Relaxed surfaces of Pb2GaSbO6 (R3)

Miller indices refer to the conventional cell with roughly a = 5.2 Å, c = 20.9 Å. A slab's termination, or an adsorbate's site, needn't be the most stable one. Unless it was free, the lattice is the bulk crystal's, which may come from another functional.

A (0001) slab (2 Ga, 12 O, 4 Pb and 2 Sb atoms), relaxed in r2SCAN with the first 8 atoms held:
20
Lattice="5.2257 0 0 -2.6129 4.5256 0 0 0 26.0439" pbc="T T F"
O 0.96 1.666 10.554
O -1.651 2.861 10.554
O 0.69 4.525 10.554
Pb 0 0 11.712
Pb 0 3.017 14.332
O 1.651 0.157 15.491
O 4.264 1.352 15.491
O 1.923 3.017 15.491
Pb 0 0 7.211
O 1.917 0 8.371
O -0.959 1.66 8.371
O 1.655 2.865 8.371
Sb 2.613 1.509 9.462
Ga 0 3.017 9.46
Sb 0 0 16.584
Ga 2.613 1.509 16.582
O 3.571 0.152 17.674
O 0.959 1.357 17.674
O 3.309 3.017 17.674
Pb 0 3.017 18.833
